Relaxed point defects in Mg3ZnO4 (Cmmm)

Each is one defect in a periodic cell, named by the atoms that it adds and removes. Nearby atoms may have rearranged, and its site needn't be the most stable one. Unless it was free, the lattice is the bulk crystal's, which may come from another functional.

Li in place of one Mg atom (LiMg71O96Zn24, charge -1), relaxed in r2SCAN:
192
Lattice="-2.9827 12.66 0 -8.9482 4.22 8.9614 8.9482 -4.22 8.9614" pbc="T T T"
Mg -1.474 2.083 1.473
O -1.532 4.226 1.501
Mg -1.491 6.33 1.492
O -1.45 8.433 1.501
Mg -1.508 10.577 1.471
Mg 0 0 2.95
O -2.987 2.145 2.991
O -0.002 2.086 2.985
Mg -2.982 4.218 2.987
Zn 0.001 4.214 2.979
O -2.981 6.305 2.99
O -0.001 6.355 2.99
Zn -2.983 8.446 2.979
Mg -0.001 8.443 2.987
O 0.005 10.516 2.99
O -2.98 10.575 2.985
Mg 4.475 -2.11 4.481
O 1.455 -0.001 4.489
Mg -4.474 2.11 4.481
Mg -1.491 2.107 4.473
Mg 1.488 2.105 4.472
O -4.443 4.222 4.483
O -1.524 4.221 4.483
O 1.524 4.219 4.483
Mg -4.474 6.332 4.481
Mg -1.491 6.33 4.484
Mg 1.492 6.329 4.481
O -4.506 8.442 4.483
O -1.458 8.439 4.483
O 1.461 8.439 4.483
Mg -4.47 10.555 4.471
Mg -1.491 10.553 4.473
O -4.437 12.661 4.489
Mg 0 0 5.968
Zn 2.981 0 5.97
O -2.981 2.135 5.976
O 0 2.086 5.975
O 2.979 2.136 5.971
Zn -5.969 4.22 5.98
Mg -2.984 4.22 5.975
Zn 0.001 4.219 5.973
Mg 2.987 4.224 5.978
O -2.984 6.306 5.978
O 2.978 6.297 5.969
O -5.961 6.363 5.97
O 0.002 6.354 5.978
Mg -5.968 8.436 5.978
Zn -2.983 8.441 5.972
Mg 0.002 8.44 5.975
Zn 2.987 8.441 5.98
O -5.961 10.524 5.971
O -0.001 10.525 5.976
O -2.982 10.574 5.975
Zn -5.963 12.66 5.97
O -7.445 4.22 7.428
O 4.462 8.44 7.427
O 1.457 0 7.469
O 4.504 0.001 7.468
Mg -4.481 2.116 7.469
Mg -1.491 2.11 7.467
Mg 1.492 2.11 7.466
Mg 4.474 2.111 7.464
O -4.433 4.221 7.469
O -1.525 4.22 7.469
O 1.523 4.218 7.469
O 4.437 4.213 7.463
Mg -7.475 6.304 7.487
Mg -4.483 6.325 7.472
Mg -1.491 6.33 7.468
Mg 1.502 6.335 7.471
Mg 4.493 6.357 7.488
O -7.419 8.446 7.463
O -4.504 8.442 7.469
O -1.457 8.441 7.469
O 1.451 8.44 7.469
Mg -7.456 10.549 7.464
Mg -1.491 10.55 7.467
Mg 1.499 10.544 7.469
Mg -4.474 10.55 7.466
O -7.487 12.659 7.468
O -4.439 12.66 7.469
O 5.964 -2.078 8.961
Mg 0 0 8.961
Zn 2.984 0 8.961
Mg 5.969 -0.001 8.961
O -2.98 2.132 8.961
O 0.001 2.085 8.961
O 2.982 2.138 8.961
O 5.961 2.087 8.961
Li -8.943 4.227 8.963
Zn -6.024 4.219 8.961
Mg -2.994 4.22 8.961
Zn 0 4.221 8.961
Mg 2.988 4.228 8.961
Zn 5.968 4.228 8.961
O -2.981 6.307 8.961
O 2.985 6.304 8.961
O 5.966 6.294 8.961
O -8.948 6.364 8.961
O -5.967 6.357 8.961
O -0.001 6.353 8.961
Zn -8.95 8.431 8.961
Mg -5.97 8.433 8.961
Zn -2.982 8.439 8.961
Mg 0.013 8.441 8.961
Zn 3.043 8.442 8.961
O -5.964 10.522 8.961
O -0.002 10.528 8.961
O -8.943 10.573 8.961
O -2.983 10.576 8.961
Mg -8.951 12.662 8.961
Zn -5.966 12.66 8.961
O -8.945 14.739 8.961
Mg -7.475 6.304 10.436
Mg 4.493 6.357 10.435
O 1.457 0 10.454
O 4.504 0.001 10.455
Mg -4.481 2.116 10.453
Mg -1.491 2.11 10.455
Mg 1.492 2.11 10.457
Mg 4.474 2.111 10.459
O -7.446 4.22 10.495
O -4.433 4.221 10.454
O -1.525 4.22 10.453
O 1.523 4.218 10.453
O 4.437 4.213 10.46
Mg -4.483 6.325 10.451
Mg -1.491 6.33 10.455
Mg 1.502 6.335 10.451
O -7.419 8.446 10.46
O -4.504 8.442 10.454
O -1.457 8.44 10.453
O 1.451 8.44 10.454
O 4.463 8.44 10.495
Mg -7.456 10.549 10.459
Mg -1.491 10.55 10.455
Mg 1.499 10.544 10.453
Mg -4.474 10.55 10.457
O -7.486 12.659 10.455
O -4.439 12.66 10.453
O -2.981 2.135 11.947
O 0 2.086 11.948
Zn -5.969 4.22 11.942
Mg -2.984 4.22 11.948
Zn 0.001 4.219 11.95
Mg 2.986 4.224 11.945
O -2.984 6.306 11.945
O 0.002 6.354 11.945
Mg -5.968 8.436 11.945
Mg 0.002 8.44 11.948
Zn 2.987 8.441 11.942
O -0.001 10.525 11.947
O -2.982 10.574 11.948
Mg 0 0 11.954
Zn 2.981 0 11.953
O 2.979 2.136 11.951
O 2.979 6.297 11.953
O -5.961 6.363 11.953
Zn -2.983 8.441 11.95
O -5.961 10.524 11.952
Zn -5.963 12.66 11.953
O 1.455 -0.001 13.434
Mg -1.491 2.107 13.45
O -4.443 4.222 13.439
O -1.524 4.221 13.439
O 1.524 4.219 13.44
Mg -4.474 6.332 13.441
Mg -1.491 6.33 13.439
Mg 1.492 6.329 13.442
O -4.506 8.442 13.44
O -1.458 8.439 13.439
O 1.461 8.439 13.439
Mg -1.491 10.553 13.45
O -4.437 12.661 13.433
Mg 1.489 2.105 13.451
Mg -4.47 10.555 13.452
O -2.987 2.145 14.932
O -0.002 2.086 14.937
Mg -2.981 4.217 14.936
Zn 0.001 4.214 14.944
O -2.981 6.305 14.933
O -0.001 6.355 14.933
Zn -2.983 8.446 14.944
Mg -0.001 8.443 14.936
O 0.005 10.516 14.932
O -2.98 10.575 14.938
Mg 0 0 14.973
O -1.531 4.226 16.422
Mg -1.491 6.33 16.431
O -1.45 8.434 16.421
Mg -1.474 2.083 16.45
Mg -1.508 10.577 16.451

One O vacancy (Mg36O47Zn12, charge +2), loosely relaxed in r2SCAN:
95
Lattice="5.9655 -8.44 0 5.9655 8.44 0 5.9655 0 8.9614" pbc="T T T"
O 6.008 -6.405 0.033
O 2.952 -2.099 0.032
O 2.952 2.093 0.031
O 6.008 6.402 0.032
Mg 7.453 -6.121 1.487
O 4.448 -4.226 1.489
O 7.5 -4.155 1.488
Mg 4.473 -2.111 1.489
Mg 7.459 -2.089 1.49
Mg 10.454 -2.101 1.488
O 4.432 -0.002 1.489
O 7.421 -0.001 1.489
O 10.572 -0.001 1.487
Mg 4.47 2.108 1.489
Mg 7.461 2.087 1.489
Mg 10.453 2.098 1.487
O 4.448 4.223 1.488
O 7.499 4.152 1.488
Mg 7.451 6.117 1.488
O 8.916 -6.345 2.946
O 11.973 -2.039 2.942
O 11.973 2.036 2.941
O 8.918 6.34 2.944
Zn 5.956 -4.188 2.993
Mg 8.958 -4.188 2.987
O 5.955 -2.07 2.987
O 8.965 -2.109 2.986
Mg 5.981 -0.001 2.994
Zn 8.933 -0.003 2.989
O 5.955 2.067 2.985
O 8.966 2.104 2.987
Zn 5.954 4.186 2.993
Mg 8.957 4.183 2.987
Zn 3.089 -0.002 3.09
Mg 11.797 -0.001 3.113
O 13.396 -0.003 4.388
Mg 7.455 -6.325 4.467
Mg 10.449 -6.324 4.489
O 7.486 -4.218 4.46
O 10.404 -4.222 4.465
Mg 7.458 -2.109 4.486
Mg 10.431 -2.123 4.493
O 4.525 -0.003 4.488
O 7.425 -0.003 4.499
O 10.445 -0.003 4.517
Mg 7.457 2.104 4.485
Mg 10.432 2.118 4.493
O 7.486 4.214 4.46
O 10.405 4.216 4.464
Mg 7.456 6.32 4.465
Mg 10.448 6.318 4.491
O 8.944 -6.309 5.951
Mg 8.939 -4.223 5.97
Zn 11.933 -4.222 5.969
O 5.968 -2.086 5.985
O 8.946 -2.137 5.987
O 11.934 -2.086 5.953
Mg 5.969 -0.001 5.96
Zn 8.943 -0.002 5.958
Mg 11.932 -0.001 5.977
Zn 14.908 -0.003 5.98
O 5.968 2.083 5.984
O 8.946 2.132 5.986
O 11.933 2.083 5.954
Mg 8.939 4.219 5.969
Zn 11.932 4.218 5.968
O 8.943 6.304 5.951
Mg 10.43 -6.321 7.444
Mg 10.45 -2.121 7.449
O 13.388 -0.002 7.437
O 16.41 -0.002 7.421
Mg 10.449 2.117 7.449
Mg 10.429 6.316 7.444
O 10.406 -4.223 7.474
O 13.451 -4.218 7.477
Mg 7.458 -2.119 7.471
Mg 13.422 -2.108 7.453
O 10.491 -0.002 7.45
Mg 7.457 2.115 7.47
Mg 13.422 2.105 7.453
O 10.406 4.219 7.474
O 13.451 4.215 7.477
O 7.432 -0.002 7.55
Mg 17.764 -0.002 8.825
Zn 11.923 -4.187 8.947
Mg 14.924 -4.188 8.95
Zn 9.057 -0.003 8.85
Mg 11.946 -0.002 8.945
Zn 14.891 -0.003 8.947
Zn 11.923 4.184 8.947
O 11.921 -2.07 8.954
O 14.929 -2.109 8.952
O 11.92 2.066 8.954
O 14.93 2.103 8.951
Mg 14.923 4.182 8.95

One interstitial Mg atom (Mg37O48Zn12, charge +2), loosely relaxed in r2SCAN:
97
Lattice="5.9655 -8.44 0 5.9655 8.44 0 5.9655 0 8.9614" pbc="T T T"
O 5.967 -6.353 0.015
Zn 5.94 -4.269 0.027
O 2.982 -2.148 0.007
O 5.928 -2.12 0.011
O 2.982 2.129 0.002
O 5.965 2.087 0.014
O 8.948 2.107 0.014
Zn 6.003 4.172 0.027
Mg 8.95 4.213 0.004
O 6.005 6.32 0.011
Zn 8.948 0.248 0.615
Mg 7.464 -6.323 1.479
O 4.43 -4.222 1.509
O 7.503 -4.209 1.48
Mg 4.472 -2.128 1.49
Mg 7.431 -2.123 1.504
Mg 10.466 -2.122 1.504
O 1.449 -0.006 1.477
O 4.511 -0.005 1.474
O 7.332 -0.011 1.535
O 10.561 -0.01 1.534
Mg 4.467 2.118 1.478
Mg 7.394 2.173 1.543
Mg 10.504 2.174 1.543
O 4.432 4.232 1.479
O 7.505 4.217 1.51
Mg 7.459 6.311 1.491
Zn 2.981 -0.022 2.788
O 8.947 -6.343 2.998
Zn 5.968 -4.2 2.984
Mg 8.95 -4.217 2.972
O 5.965 -2.102 2.987
O 8.948 -2.112 2.967
O 11.931 -2.103 2.988
Mg 5.963 -0.008 2.987
Mg 11.928 -0.009 2.986
O 5.965 2.102 2.987
O 8.948 2.096 2.978
O 11.931 2.102 2.988
Zn 5.967 4.239 2.986
Mg 8.95 4.223 3.002
O 8.948 6.33 3.008
Zn 8.948 -0.026 3.187
Mg 7.393 -6.267 4.433
O 4.594 -0.01 4.44
O 13.293 -0.012 4.439
Mg 4.537 2.172 4.432
O 7.503 -4.224 4.465
O 10.394 -4.224 4.465
Mg 4.5 -2.123 4.471
Mg 7.458 -2.13 4.485
Mg 10.437 -2.13 4.484
Mg 13.395 -2.124 4.471
O 7.415 -0.007 4.498
O 10.48 -0.006 4.499
Mg 7.462 2.116 4.496
Mg 10.432 2.116 4.496
O 7.5 4.231 4.494
O 10.398 4.231 4.494
Zn 14.91 0.247 5.359
Zn 11.897 -4.269 5.949
Zn 11.963 4.171 5.948
O 8.948 -6.333 5.961
Mg 8.949 -4.227 5.971
O 6.002 -2.121 5.964
O 8.948 -2.149 5.968
O 11.891 -2.121 5.964
Mg 6.002 -0.006 5.977
Zn 8.947 -0.002 6.004
Mg 11.891 -0.006 5.98
O 5.966 2.086 5.961
O 8.947 2.129 5.972
O 11.929 2.086 5.96
Mg 8.95 4.204 5.978
O 8.947 6.388 6.03
Mg 10.465 -6.355 7.469
O 13.456 -4.256 7.467
O 10.399 -4.249 7.47
Mg 13.159 -2.317 7.467
Mg 7.511 -2.125 7.467
Mg 10.385 -2.125 7.469
Mg 14.913 -0.751 7.467
O 7.444 -0.011 7.466
O 10.447 -0.011 7.469
O 13.252 0.005 7.468
O 16.575 0.006 7.47
Mg 7.459 2.102 7.468
Mg 10.436 2.102 7.468
Mg 13.397 2.085 7.467
O 10.409 4.183 7.469
O 13.465 4.191 7.468
Mg 10.703 6.121 7.47
O 14.914 -2.051 8.906
Zn 8.94 -0.001 8.924
Mg 6.003 -0.005 8.959
Mg 11.891 -0.005 8.957
Mg 8.95 4.205 8.957

One interstitial Mg atom (Mg37O48Zn12, charge +1, atomic moments summing to 0.7 μB), loosely relaxed in r2SCAN:
97
Lattice="5.9655 -8.44 0 5.9655 8.44 0 5.9655 0 8.9614" pbc="T T T"
O 5.968 -6.355 0.015
Zn 5.939 -4.269 0.025
Mg 2.984 -4.215 0.004
O 2.982 -2.147 0.007
O 5.924 -2.125 0.015
Mg 0.035 -0.009 0.004
Mg 5.928 -0.009 0.005
O 2.982 2.128 0.003
O 5.962 2.086 0.016
O 8.948 2.17 0.031
Zn 6.004 4.172 0.024
O 6.007 6.315 0.014
Zn 8.949 0.263 0.587
Mg 7.462 -6.324 1.48
O 4.432 -4.217 1.513
O 7.502 -4.213 1.482
Mg 4.473 -2.128 1.495
Mg 7.442 -2.118 1.49
Mg 10.455 -2.118 1.49
O 1.456 -0.007 1.475
O 4.503 -0.006 1.473
Mg 4.468 2.116 1.48
Mg 7.399 2.173 1.541
Mg 10.498 2.174 1.541
O 4.433 4.227 1.48
O 7.503 4.223 1.515
Mg 7.457 6.312 1.495
O 7.329 -0.002 1.562
O 10.566 -0.002 1.562
Zn 2.979 -0.023 2.81
O 8.947 -6.331 2.989
Zn 5.968 -4.195 2.985
Mg 8.95 -4.217 2.97
O 5.965 -2.099 2.988
O 8.948 -2.121 2.968
O 11.931 -2.1 2.987
Mg 5.963 -0.004 2.987
Mg 11.93 -0.005 2.987
O 5.965 2.109 2.987
O 8.949 2.109 2.987
O 11.931 2.109 2.988
Zn 5.967 4.244 2.985
Mg 8.949 4.223 3.005
O 8.948 6.319 3.008
Zn 8.949 -0.024 3.161
Mg 7.398 -6.266 4.435
O 4.596 -0.002 4.413
O 13.293 -0.002 4.414
Mg 4.531 2.173 4.434
O 7.502 -4.217 4.46
O 10.396 -4.218 4.46
Mg 4.489 -2.118 4.485
Mg 7.457 -2.128 4.48
Mg 10.439 -2.129 4.479
Mg 13.406 -2.118 4.486
O 7.423 -0.007 4.497
O 10.472 -0.007 4.499
Mg 7.462 2.116 4.494
Mg 10.434 2.116 4.495
O 7.498 4.227 4.494
O 10.399 4.227 4.493
Zn 14.91 0.264 5.392
O 8.947 -6.269 5.946
Zn 11.895 -4.269 5.951
Mg 8.949 -4.215 5.971
O 6.006 -2.125 5.96
O 8.948 -2.147 5.967
O 11.889 -2.125 5.961
Mg 5.999 -0.009 5.968
Zn 8.948 -0.003 5.999
Mg 11.893 -0.009 5.971
O 5.967 2.086 5.959
O 8.948 2.127 5.971
O 11.928 2.086 5.961
Mg 8.949 4.199 5.984
Zn 11.965 4.171 5.951
O 8.948 6.316 6.056
Mg 10.448 -6.373 7.469
O 13.443 -4.274 7.466
O 10.403 -4.241 7.47
Mg 13.175 -2.318 7.468
Mg 7.504 -2.122 7.467
Mg 10.392 -2.122 7.469
Mg 14.913 -0.72 7.469
O 7.455 -0.012 7.464
O 10.436 -0.012 7.468
O 13.202 -0.025 7.468
O 16.623 -0.025 7.468
Mg 7.457 2.095 7.467
Mg 10.438 2.095 7.468
Mg 13.413 2.067 7.469
O 10.421 4.166 7.469
O 13.462 4.199 7.468
Mg 10.686 6.121 7.469
O 14.914 -2.125 8.881
Zn 8.939 -0.002 8.928
Mg 8.949 4.198 8.951

One interstitial Zn atom (Mg36O48Zn13, charge +2), loosely relaxed in r2SCAN:
97
Lattice="5.9655 -8.44 0 5.9655 8.44 0 5.9655 0 8.9614" pbc="T T T"
O 5.967 -6.353 0.013
Zn 5.946 -4.263 0.026
O 2.983 -2.145 0.008
O 5.936 -2.114 0.011
Mg 0.047 -0.005 0.009
Mg 5.916 -0.005 0.012
O 2.983 2.121 0.006
O 5.964 2.088 0.014
O 8.948 2.12 0.012
Zn 5.994 4.18 0.026
Mg 8.949 4.219 0.004
O 5.996 6.327 0.009
Zn 8.947 0.246 0.581
Mg 7.462 -6.325 1.483
O 4.433 -4.222 1.506
O 7.503 -4.213 1.484
Mg 4.471 -2.13 1.494
Mg 7.431 -2.127 1.507
Mg 10.465 -2.127 1.505
O 1.45 -0.008 1.481
O 4.508 -0.008 1.481
O 7.341 -0.012 1.532
O 10.554 -0.012 1.532
Mg 4.468 2.114 1.484
Mg 7.398 2.169 1.542
Mg 10.499 2.17 1.54
O 4.432 4.226 1.483
O 7.502 4.217 1.507
Mg 7.46 6.31 1.493
Zn 2.979 -0.025 2.805
O 8.947 -6.341 2.999
Zn 5.968 -4.203 2.986
Mg 8.949 -4.219 2.976
O 5.966 -2.101 2.989
O 8.949 -2.117 2.967
O 11.93 -2.102 2.986
Mg 5.963 -0.009 2.986
Mg 11.93 -0.009 2.988
O 5.965 2.098 2.988
O 8.949 2.1 2.978
O 11.93 2.098 2.987
Zn 5.968 4.236 2.986
Mg 8.95 4.221 3
O 8.948 6.323 3.009
Zn 8.948 -0.025 3.161
Mg 7.395 -6.269 4.434
O 4.587 -0.012 4.442
O 13.305 -0.012 4.443
Mg 4.533 2.17 4.434
O 7.501 -4.223 4.469
O 10.397 -4.223 4.468
Mg 4.5 -2.128 4.47
Mg 7.46 -2.13 4.483
Mg 10.438 -2.13 4.482
Mg 13.394 -2.127 4.468
O 7.418 -0.008 4.49
O 10.475 -0.008 4.49
Mg 7.463 2.115 4.492
Mg 10.434 2.114 4.493
O 7.5 4.227 4.492
O 10.398 4.226 4.491
Zn 14.91 0.249 5.388
Zn 11.957 4.178 5.95
O 8.947 -6.32 5.963
Zn 11.903 -4.261 5.95
Mg 8.949 -4.221 5.973
O 5.994 -2.114 5.966
O 8.949 -2.147 5.968
O 11.9 -2.114 5.967
Mg 6.012 -0.005 5.963
Zn 8.948 -0.007 5.999
Mg 11.881 -0.005 5.962
O 5.966 2.087 5.961
O 8.948 2.12 5.969
O 11.929 2.087 5.963
Mg 8.95 4.188 5.978
O 8.946 6.349 6.019
Mg 10.465 -6.336 7.468
O 13.456 -4.262 7.468
O 10.403 -4.244 7.471
Mg 13.19 -2.315 7.469
Mg 7.502 -2.124 7.468
Mg 10.395 -2.125 7.469
Zn 14.911 -0.69 7.464
O 7.441 -0.011 7.465
O 10.453 -0.011 7.468
O 13.22 0.018 7.468
O 16.603 0.019 7.468
Mg 7.461 2.099 7.468
Mg 10.434 2.099 7.469
Mg 13.396 2.104 7.469
O 10.409 4.177 7.469
O 13.461 4.197 7.469
Mg 10.67 6.124 7.47
O 14.913 -2.088 8.916
Zn 8.94 -0.004 8.927
Mg 8.949 4.19 8.958

One interstitial Zn atom (Mg36O48Zn13, charge +1, atomic moments summing to 0.8 μB), loosely relaxed in r2SCAN:
97
Lattice="5.9655 -8.44 0 5.9655 8.44 0 5.9655 0 8.9614" pbc="T T T"
O 5.974 -6.351 0.021
Zn 5.941 -4.266 0.024
Mg 2.983 -4.214 0.003
O 2.982 -2.148 0.01
O 5.926 -2.123 0.016
Mg 0.055 -0.008 0.02
Mg 5.907 -0.008 0.02
O 2.982 2.125 0.007
O 5.957 2.09 0.021
O 8.948 2.183 0.032
Zn 5.998 4.177 0.022
O 6.005 6.318 0.016
Zn 8.947 0.264 0.516
Mg 7.464 -6.324 1.488
O 4.433 -4.214 1.513
O 7.498 -4.218 1.487
Mg 4.471 -2.128 1.499
Mg 7.441 -2.122 1.493
Mg 10.455 -2.122 1.492
O 1.461 -0.007 1.488
O 4.498 -0.007 1.485
Mg 4.466 2.116 1.487
Mg 7.404 2.173 1.537
Mg 10.493 2.173 1.537
O 4.436 4.222 1.486
O 7.5 4.226 1.513
Mg 7.46 6.312 1.499
O 7.349 0 1.551
O 10.545 0.001 1.552
Zn 2.98 -0.021 2.845
O 8.948 -6.328 2.992
Zn 5.968 -4.198 2.985
Mg 8.949 -4.218 2.971
O 5.965 -2.095 2.988
O 8.948 -2.122 2.97
O 11.931 -2.095 2.987
Mg 5.964 -0.004 2.986
Mg 11.931 -0.004 2.989
O 5.965 2.104 2.987
O 8.949 2.114 2.983
O 11.931 2.103 2.987
Zn 5.967 4.242 2.985
Mg 8.949 4.222 3.003
O 8.948 6.316 3.007
Zn 8.948 -0.017 3.13
Mg 7.403 -6.266 4.438
O 4.58 0 4.422
O 13.315 0 4.425
Mg 4.527 2.173 4.437
O 7.5 -4.214 4.459
O 10.398 -4.214 4.459
Mg 4.489 -2.123 4.484
Mg 7.458 -2.127 4.477
Mg 10.439 -2.128 4.477
Mg 13.406 -2.123 4.483
O 7.427 -0.007 4.487
O 10.468 -0.007 4.488
Mg 7.463 2.115 4.487
Mg 10.433 2.115 4.488
O 7.495 4.221 4.487
O 10.402 4.221 4.486
Zn 14.916 0.265 5.459
O 8.948 -6.254 5.942
Zn 11.898 -4.265 5.95
Zn 11.962 4.174 5.95
Mg 8.949 -4.214 5.971
O 6.004 -2.123 5.96
O 8.948 -2.149 5.964
O 11.892 -2.123 5.961
Mg 6.018 -0.009 5.955
Zn 8.947 -0.006 5.992
Mg 11.875 -0.009 5.957
O 5.972 2.089 5.954
O 8.947 2.123 5.967
O 11.923 2.088 5.955
Mg 8.949 4.184 5.981
O 8.948 6.264 6.018
Mg 10.453 -6.367 7.468
O 13.44 -4.276 7.467
O 10.405 -4.239 7.47
Mg 13.194 -2.309 7.469
Mg 7.502 -2.121 7.468
Mg 10.394 -2.122 7.469
Zn 14.914 -0.708 7.465
O 7.467 -0.013 7.465
O 10.424 -0.013 7.468
O 13.131 -0.004 7.472
O 16.695 -0.004 7.472
Mg 7.457 2.092 7.467
Mg 10.437 2.092 7.468
Mg 13.409 2.073 7.469
O 10.423 4.163 7.468
O 13.459 4.202 7.467
Mg 10.666 6.13 7.469
O 14.913 -2.168 8.919
Zn 8.939 -0.004 8.936
Mg 8.949 4.186 8.953

O in place of one Mg atom (Mg35O49Zn12, charge +2), loosely relaxed in r2SCAN:
96
Lattice="5.9655 -8.44 0 5.9655 8.44 0 5.9655 0 8.9614" pbc="T T T"
Mg 5.962 -0.028 -0.001
Zn 8.955 -0.004 0.002
O 8.945 2.113 -0.001
Mg 7.425 -6.341 1.456
O 4.415 -4.206 1.51
O 7.513 -4.207 1.508
Mg 4.48 -2.119 1.497
Mg 7.445 -2.121 1.497
O 4.505 -0.015 1.5
O 7.418 -0.017 1.5
Mg 4.463 2.086 1.498
Mg 7.463 2.086 1.497
Mg 10.466 2.102 1.458
O 4.473 4.246 1.464
O 7.452 4.247 1.463
Mg 10.37 -2.107 1.56
O 1.569 -0.016 1.611
O 10.348 -0.016 1.619
Mg 7.523 6.338 1.558
O 8.951 -6.327 2.986
Zn 5.964 -4.229 2.972
Mg 8.942 -4.239 2.987
O 5.964 -2.086 3.001
O 8.932 -2.134 3.002
O 11.929 -2.065 2.954
Zn 3.021 0.01 3.012
Mg 5.961 -0.004 2.977
Zn 8.893 0.008 3.014
Mg 11.929 0.007 2.97
O 5.964 2.076 2.983
O 8.941 2.114 2.985
O 11.929 2.071 2.979
Zn 5.964 4.208 2.985
Mg 8.95 4.205 2.988
O 8.959 6.307 3.003
Mg 7.444 -6.322 4.471
O 7.489 -4.227 4.492
O 10.404 -4.227 4.468
Mg 4.482 -2.127 4.474
Mg 7.447 -2.129 4.475
Mg 10.446 -2.129 4.482
O 4.483 -0.003 4.467
O 7.446 -0.004 4.46
O 10.447 -0.003 4.495
O 13.409 -0.003 4.496
Mg 4.485 2.118 4.487
Mg 7.443 2.119 4.487
Mg 10.45 2.119 4.47
O 7.487 4.214 4.466
O 10.406 4.213 4.489
Mg 7.447 6.313 4.483
Zn 8.999 0.008 5.944
Zn 14.87 0.006 5.942
O 8.945 -6.33 5.974
Mg 8.951 -4.238 5.971
Zn 11.928 -4.228 5.984
O 5.965 -2.067 6.002
O 8.96 -2.134 5.955
O 11.929 -2.087 5.956
Mg 5.969 0.004 5.988
Mg 11.931 -0.005 5.983
O 5.964 2.07 5.98
O 8.952 2.113 5.97
O 11.93 2.075 5.975
Mg 8.942 4.201 5.968
Zn 11.931 4.207 5.971
O 8.936 6.307 5.956
O 7.545 -0.015 7.338
O 16.326 -0.019 7.348
O 10.38 -4.207 7.449
O 13.478 -4.207 7.447
Mg 7.523 -2.103 7.398
Mg 10.37 6.33 7.397
Mg 10.467 -6.336 7.502
Mg 10.448 -2.12 7.461
Mg 13.41 -2.12 7.461
O 10.476 -0.015 7.459
O 13.39 -0.016 7.46
Mg 7.425 2.101 7.501
Mg 10.429 2.087 7.46
Mg 13.431 2.086 7.461
O 10.44 4.246 7.492
O 13.42 4.247 7.494
O 11.927 -6.205 8.959
Zn 11.929 -4.203 8.96
O 8.91 -2.122 8.958
O 11.928 -2.111 8.96
O 14.948 -2.124 8.959
Zn 8.932 -0.002 8.954
O 11.93 2.035 8.959
O 8.947 2.114 8.959
Zn 11.93 4.047 8.96
Mg 8.948 4.213 8.958
Mg 14.909 4.215 8.96
O 11.926 6.587 8.956
O 11.913 7.958 8.956

O in place of one Mg atom (Mg35O49Zn12, charge -2), loosely relaxed in r2SCAN:
96
Lattice="5.9655 -8.44 0 5.9655 8.44 0 5.9655 0 8.9614" pbc="T T T"
Mg 8.937 -4.21 0.005
O 3.012 -2.121 0.017
O 5.967 -2.089 0.001
Mg 5.968 0.001 0
Mg 8.931 4.232 0.01
O 6.258 5.909 0.325
Mg 10.5 -2.021 1.435
Mg 7.415 -6.375 1.452
O 4.442 -4.2 1.512
O 7.501 -4.2 1.505
Mg 4.499 -2.095 1.491
Mg 7.482 -2.088 1.494
O 4.529 0.005 1.485
O 7.408 0.005 1.48
Mg 4.45 2.094 1.507
Mg 7.492 2.088 1.51
Mg 10.48 2.07 1.455
O 4.423 4.2 1.502
O 7.542 4.161 1.549
O 1.591 0.002 1.622
O 10.339 0.03 1.637
Mg 7.582 6.391 1.616
Mg 11.93 0.013 2.922
Zn 5.977 4.246 2.946
O 8.951 -6.271 2.998
Zn 5.976 -4.211 2.971
Mg 8.954 -4.205 2.979
O 5.975 -2.076 2.978
O 8.953 -2.142 2.994
O 11.948 -2.055 3.026
Zn 3.023 0.041 3.006
Mg 5.97 0.01 2.978
Zn 8.92 0.012 3.013
O 5.964 2.091 2.985
O 11.935 2.091 2.99
O 8.952 2.157 3.016
Mg 8.969 4.203 3.001
O 8.988 6.284 3.026
O 4.511 0.013 4.438
O 7.41 0.011 4.448
Mg 7.451 -6.302 4.467
Mg 10.441 -6.309 4.488
O 7.479 -4.202 4.473
O 10.417 -4.205 4.475
Mg 4.481 -2.1 4.464
Mg 7.457 -2.095 4.485
Mg 10.44 -2.101 4.472
Mg 13.411 -2.106 4.499
O 10.485 0.011 4.52
O 13.373 0.018 4.508
Mg 7.455 2.12 4.489
Mg 10.442 2.116 4.474
O 7.48 4.227 4.484
O 10.42 4.225 4.488
O 8.925 -6.248 5.943
O 5.947 -2.076 5.94
Zn 8.976 0.009 5.941
Zn 14.844 0.049 5.922
O 8.907 6.283 5.937
Mg 8.938 -4.199 5.978
Zn 11.923 -4.213 5.981
O 8.943 -2.144 5.965
O 11.92 -2.08 5.984
Mg 11.922 0.005 5.986
O 5.964 2.098 5.967
O 11.925 2.097 5.979
O 8.959 2.175 5.961
Mg 8.933 4.215 5.97
Zn 11.934 4.238 5.983
Mg 5.954 0.011 6.058
O 7.574 0.04 7.326
O 16.245 0.08 7.276
Mg 10.315 6.399 7.352
Mg 10.466 -6.345 7.494
O 10.386 -4.195 7.456
O 13.462 -4.199 7.453
Mg 10.415 -2.091 7.468
Mg 13.399 -2.091 7.471
Mg 7.39 -2.015 7.528
O 10.492 0.005 7.48
O 13.355 0.005 7.472
Mg 7.415 2.074 7.5
Mg 10.406 2.085 7.452
Mg 13.448 2.093 7.456
O 10.393 4.244 7.464
O 13.452 4.211 7.452
O 11.606 7.089 8.607
O 14.892 -2.137 8.948
Zn 15.065 0.005 8.949
Zn 11.894 4.046 8.927
O 11.929 -6.204 8.956
Zn 11.926 -4.202 8.959
Zn 8.827 0.006 8.953
O 8.946 2.148 8.96
O 11.926 2.067 8.958
O 14.915 2.147 8.959
